Relaxed structures: AgCdInSe3

The Ag and Cd atoms of AgCdInSe3 were arranged in different patterns on the sites that they share. All patterns used one cell of 12 atoms with 4 of these sites, and the atoms and the lattice relaxed.

AgCdInSe3 (P1), Cm order with 71% unlike pairs, relaxed in HSE06 (VASP):
12
Lattice="-4.5205 2.1461 -5.5586 -7.1662 -2.1448 0.023 -2.6465 4.2911 5.5813" pbc="T T T"
Ag -4.526 2.147 -5.537
In -7.804 0.002 -3.545
Se -10.368 0 -3.178
Cd -3.923 -0.001 -1.808
Cd -11.09 2.145 -1.785
Se -6.511 0.001 -1.347
Se -6.511 4.292 -1.347
Ag -7.172 2.147 0.045
Se -2.649 0 0.583
Se -9.815 2.147 0.606
In -3.284 2.146 2.013
Se -5.848 2.145 2.38

AgCdInSe3 (P1), Cm order with 71% unlike pairs, relaxed in PBEsol (VASP):
12
Lattice="-4.4783 2.1334 -5.4864 -7.0857 -2.1323 0.0116 -2.608 4.2653 5.4975" pbc="T T T"
Ag -4.477 2.133 -5.476
In -7.723 0.002 -3.509
Se -10.296 0 -3.173
Cd -3.883 -0.001 -1.782
Cd -10.969 2.133 -1.771
Se -6.45 0.001 -1.286
Se -6.45 4.266 -1.286
Ag -7.085 2.133 0.022
Se -2.571 0.001 0.55
Se -9.657 2.134 0.562
In -3.245 2.134 1.978
Se -5.818 2.132 2.313

AgCdInSe3 (P1), Cm order with 71% unlike pairs, relaxed in r2SCAN (VASP):
12
Lattice="-4.5104 2.1449 -5.5419 -7.1498 -2.1442 0.0224 -2.6398 4.2889 5.5639" pbc="T T T"
Ag -4.517 2.146 -5.521
In -7.785 0.001 -3.536
Se -10.356 0 -3.178
Cd -3.916 -0.001 -1.802
Cd -11.066 2.144 -1.78
Se -6.499 0.001 -1.326
Se -6.499 4.29 -1.326
Ag -7.156 2.146 0.043
Se -2.627 0 0.574
Se -9.777 2.145 0.596
In -3.274 2.145 2.006
Se -5.846 2.144 2.364

AgCdInSe3 (Cc), relaxed in PBEsol (VASP):
{"group": "Cc", "cell": {"a": 7.422, "b": 12.806, "c": 7.428, "beta": 109.88}, "sites": [["Ag", "4a", 0.4036, 0.4157, 0.5017], ["Cd", "4a", 0.4177, 0.0821, 0.5035], ["In", "4a", 0.4015, 0.251, 0.0111], ["Se", "4a", 0.2779, 0.0831, 0.126], ["Se", "4a", 0.2814, 0.25, 0.6316], ["Se", "4a", 0.2906, 0.4182, 0.1325]]}

AgCdInSe3 (Cc), relaxed in r2SCAN (VASP):
{"group": "Cc", "cell": {"a": 7.49, "b": 12.923, "c": 7.496, "beta": 110.1}, "sites": [["Ag", "4a", 0.4231, 0.4169, 0.4957], ["Cd", "4a", 0.4085, 0.0827, 0.4976], ["In", "4a", 0.4254, 0.2502, 0.9897], ["Se", "4a", 0.0365, 0.0852, 0.3686], ["Se", "4a", 0.0446, 0.4168, 0.3749], ["Se", "4a", 0.0474, 0.2512, 0.8671]]}

AgCdInSe3 (Cm), Cm order with 57% unlike pairs, relaxed in HSE06 (VASP):
{"group": "Cm", "cell": {"a": 7.512, "b": 12.96, "c": 7.509, "beta": 110.29}, "sites": [["Ag", "4b", 0.1673, 0.1669, 0.9887], ["Cd", "4b", 0.1653, 0.3315, 0.506], ["In", "2a", 0.1687, 0.5, 0.9749], ["In", "2a", 0.179, 0, 0.5004], ["Se", "2a", 0.2969, 0.5, 0.3621], ["Se", "2a", 0.2981, 0, 0.8692], ["Se", "4b", 0.2865, 0.1649, 0.3692], ["Se", "4b", 0.295, 0.3348, 0.8765]]}

AgCdInSe3 (Cm), Cm order with 57% unlike pairs, relaxed in PBEsol (VASP):
{"group": "Cm", "cell": {"a": 7.422, "b": 12.831, "c": 7.416, "beta": 109.86}, "sites": [["Ag", "4b", 0.1679, 0.167, 0.9879], ["Cd", "4b", 0.1645, 0.3311, 0.5062], ["In", "2a", 0.1689, 0.5, 0.9761], ["In", "2a", 0.1788, 0, 0.5009], ["Se", "2a", 0.2942, 0, 0.874], ["Se", "2a", 0.2944, 0.5, 0.3646], ["Se", "4b", 0.2858, 0.1661, 0.3633], ["Se", "4b", 0.2991, 0.332, 0.8784]]}

AgCdInSe3 (Cm), Cm order with 57% unlike pairs, relaxed in r2SCAN (VASP):
{"group": "Cm", "cell": {"a": 7.497, "b": 12.939, "c": 7.487, "beta": 110.19}, "sites": [["Ag", "4b", 0.1569, 0.1676, 0.0124], ["Cd", "4b", 0.1624, 0.3312, 0.4938], ["In", "2a", 0.1486, 0, 0.4994], ["In", "2a", 0.1576, 0.5, 0.0243], ["Se", "2a", 0.0294, 0, 0.1289], ["Se", "2a", 0.0315, 0.5, 0.6368], ["Se", "4b", 0.0285, 0.3344, 0.1225], ["Se", "4b", 0.0414, 0.1652, 0.633]]}
